Relaxed surfaces of MoAl3Ru4 (Im-3m)

Miller indices refer to the conventional cell with roughly a = 6.0 Å. A slab's termination, or an adsorbate's site, needn't be the most stable one. Unless it was free, the lattice is the bulk crystal's, which may come from another functional.

A (110) slab (6 Al, 2 Mo and 8 Ru atoms), relaxed in r2SCAN with the first 8 atoms held:
16
Lattice="5.2165 0 0 -1.7388 4.9182 0 0 0 20.9689" pbc="T T F"
Ru 0.869 1.23 9.42
Al 3.478 1.23 9.42
Al 0 3.689 9.42
Ru 2.608 3.689 9.42
Mo 0 0 11.549
Ru 2.608 0 11.549
Ru -0.869 2.459 11.549
Al 1.739 2.459 11.549
Al 0 0 7.223
Mo 1.739 2.459 7.32
Ru 2.608 0 7.359
Ru -0.869 2.459 7.359
Ru 0.874 1.236 13.595
Ru 2.604 3.682 13.595
Al 3.494 1.218 13.658
Al -0.016 3.7 13.658

A (110) slab (6 Al, 2 Mo and 8 Ru atoms), relaxed in r2SCAN with the first 8 atoms held:
16
Lattice="5.2165 0 0 -1.7388 4.9182 0 0 0 20.9689" pbc="T T F"
Al 0 0 5.973
Ru 2.608 0 6.109
Ru -0.869 2.459 6.109
Mo 1.739 2.459 6.07
Ru 0.869 1.23 8.17
Al 3.478 1.23 8.17
Al 0 3.689 8.17
Ru 2.608 3.689 8.17
Ru 2.608 0 10.267
Ru -0.869 2.459 10.267
Al 1.739 2.459 10.276
Mo 0 0 10.423
Al 3.497 1.216 12.414
Ru 0.886 1.254 12.362
Al -0.019 3.702 12.414
Ru 2.591 3.665 12.362

A (110) slab (6 Al, 2 Mo and 8 Ru atoms), relaxed in r2SCAN with the first 8 atoms held:
16
Lattice="5.2165 0 0 -1.7388 4.9182 0 0 0 20.9689" pbc="T T F"
Ru 0.874 1.236 6.124
Al 3.494 1.218 6.061
Al -0.016 3.7 6.061
Ru 2.604 3.682 6.124
Mo 0 0 8.17
Ru 2.608 0 8.17
Ru -0.869 2.459 8.17
Al 1.739 2.459 8.17
Ru 0.869 1.229 10.329
Al 3.479 1.229 10.28
Al -0.001 3.69 10.28
Ru 2.609 3.689 10.329
Ru 2.608 0 12.365
Ru -0.869 2.459 12.365
Mo 1.739 2.459 12.413
Al 0 0 12.514

A (110) slab with H added as an adsorbate (6 Al, 1 H, 2 Mo and 8 Ru atoms), relaxed in r2SCAN with the first 8 atoms held:
17
Lattice="5.2165 0 0 -1.7388 4.9182 0 0 0 20.9689" pbc="T T F"
Ru 0.874 1.236 6.124
Al 3.494 1.218 6.061
Al -0.016 3.7 6.061
Ru 2.604 3.682 6.124
Mo 0 0 8.17
Ru 2.608 0 8.17
Ru -0.869 2.459 8.17
Al 1.739 2.459 8.17
Ru 0.868 1.235 10.333
Al 3.488 1.222 10.285
Al -0.002 3.69 10.276
Ru 2.602 3.688 10.333
Mo 1.893 2.35 12.403
Ru -0.85 2.528 12.394
Ru 0.811 4.877 12.394
Al 5.15 0.047 12.468
H 0.523 3.319 13.438

A (110) slab with H added as an adsorbate (6 Al, 1 H, 2 Mo and 8 Ru atoms), relaxed in r2SCAN with the first 8 atoms held:
17
Lattice="5.2165 0 0 -1.7388 4.9182 0 0 0 20.9689" pbc="T T F"
Al 0 0 5.973
Ru 2.608 0 6.109
Ru -0.869 2.459 6.109
Mo 1.739 2.459 6.07
Ru 0.869 1.23 8.17
Al 3.478 1.23 8.17
Al 0 3.689 8.17
Ru 2.608 3.689 8.17
Ru 2.607 0.001 10.284
Al 1.741 2.457 10.261
Ru 4.346 2.46 10.284
Mo 5.213 0.002 10.373
Ru 0.877 1.23 12.394
Al 3.473 1.233 12.426
Al 0.027 3.669 12.415
Ru 2.61 3.681 12.394
H -1.432 4.702 13.372

A (110) slab with H added as an adsorbate (6 Al, 1 H, 2 Mo and 8 Ru atoms), relaxed in r2SCAN with the first 8 atoms held:
17
Lattice="5.2165 0 0 -1.7388 4.9182 0 0 0 20.9689" pbc="T T F"
Al 0 0 5.973
Ru 2.608 0 6.109
Ru -0.869 2.459 6.109
Mo 1.739 2.459 6.07
Ru 0.869 1.23 8.17
Al 3.478 1.23 8.17
Al 0 3.689 8.17
Ru 2.608 3.689 8.17
Al 1.734 2.454 10.269
Ru 4.331 2.487 10.272
Ru 0.871 4.915 10.28
Mo 0.015 0.005 10.416
Ru 0.818 1.239 12.348
Al 3.454 1.174 12.425
Ru 2.522 3.597 12.387
Al -0.047 3.719 12.464
H 1.577 3.988 13.713

A (110) slab with CO added as an adsorbate (6 Al, 1 C, 2 Mo, 1 O and 8 Ru atoms), relaxed in r2SCAN with the first 8 atoms held:
18
Lattice="5.2165 0 0 -1.7388 4.9182 0 0 0 20.9689" pbc="T T F"
Al 0 0 5.973
Ru 2.608 0 6.109
Ru -0.869 2.459 6.109
Mo 1.739 2.459 6.07
Ru 0.869 1.23 8.17
Al 3.478 1.23 8.17
Al 0 3.689 8.17
Ru 2.608 3.689 8.17
Ru 2.572 0.011 10.287
Ru -0.848 2.429 10.286
Al 1.745 2.469 10.266
Mo 3.463 4.898 10.389
Ru 2.62 3.709 12.349
Al 3.544 1.231 12.421
Al -0.025 3.75 12.421
Ru 0.961 1.359 12.541
C 1.024 1.44 14.42
O 1.042 1.46 15.57

A (110) slab with CO added as an adsorbate (6 Al, 1 C, 2 Mo, 1 O and 8 Ru atoms), relaxed in r2SCAN with the first 8 atoms held:
18
Lattice="5.2165 0 0 -1.7388 4.9182 0 0 0 20.9689" pbc="T T F"
Ru 0.874 1.236 6.124
Al 3.494 1.218 6.061
Al -0.016 3.7 6.061
Ru 2.604 3.682 6.124
Mo 0 0 8.17
Ru 2.608 0 8.17
Ru -0.869 2.459 8.17
Al 1.739 2.459 8.17
Ru 0.874 1.24 10.339
Al 3.485 1.224 10.27
Al -0.003 3.691 10.275
Ru 2.601 3.68 10.339
Al 5.154 0.045 12.425
Mo 1.864 2.372 12.433
Ru -0.863 2.514 12.395
Ru 0.82 4.895 12.394
C 0.503 3.331 13.83
O 0.261 3.503 14.978

A (110) slab with CO added as an adsorbate (6 Al, 1 C, 2 Mo, 1 O and 8 Ru atoms), relaxed in r2SCAN with the first 8 atoms held:
18
Lattice="5.2165 0 0 -1.7388 4.9182 0 0 0 20.9689" pbc="T T F"
Ru 0.874 1.236 6.124
Al 3.494 1.218 6.061
Al -0.016 3.7 6.061
Ru 2.604 3.682 6.124
Mo 0 0 8.17
Ru 2.608 0 8.17
Ru -0.869 2.459 8.17
Al 1.739 2.459 8.17
Al 3.475 1.207 10.279
Ru 0.854 1.255 10.349
Al 0.003 3.713 10.279
Ru 2.623 3.665 10.35
Ru 2.609 0.003 12.361
Mo 1.736 2.459 12.403
Al 0 0.001 12.469
Ru -0.868 2.461 12.528
C 4.333 2.467 14.396
O 4.326 2.469 15.548

A (110) slab (6 Al, 2 Mo and 8 Ru atoms), relaxed in HSE06+D4 with the first 8 atoms held:
16
Lattice="5.2165 0 0 -1.7388 4.9182 0 0 0 20.9689" pbc="T T F"
Al 0 0 5.973
Ru 2.608 0 6.109
Ru -0.869 2.459 6.109
Mo 1.739 2.459 6.07
Ru 0.869 1.23 8.17
Al 3.478 1.23 8.17
Al 0 3.689 8.17
Ru 2.608 3.689 8.17
Ru 2.608 0 10.235
Ru -0.869 2.459 10.235
Al 1.739 2.459 10.238
Mo 0 0 10.37
Al 3.5 1.214 12.317
Ru 0.888 1.255 12.293
Al -0.023 3.705 12.317
Ru 2.59 3.663 12.293

A (110) slab with CO added as an adsorbate (6 Al, 1 C, 2 Mo, 1 O and 8 Ru atoms), relaxed in HSE06+D4 with the first 8 atoms held:
18
Lattice="5.2165 0 0 -1.7388 4.9182 0 0 0 20.9689" pbc="T T F"
Al 0 0 5.973
Ru 2.608 0 6.109
Ru -0.869 2.459 6.109
Mo 1.739 2.459 6.07
Ru 0.869 1.23 8.17
Al 3.478 1.23 8.17
Al 0 3.689 8.17
Ru 2.608 3.689 8.17
Al 1.747 2.47 10.225
Ru 2.587 0.013 10.253
Ru -0.85 2.443 10.253
Mo 3.463 4.898 10.333
Al 3.549 1.218 12.338
Ru 2.615 3.698 12.287
Al -0.035 3.752 12.338
Ru 0.962 1.361 12.453
C 1.026 1.448 14.326
O 1.045 1.471 15.469
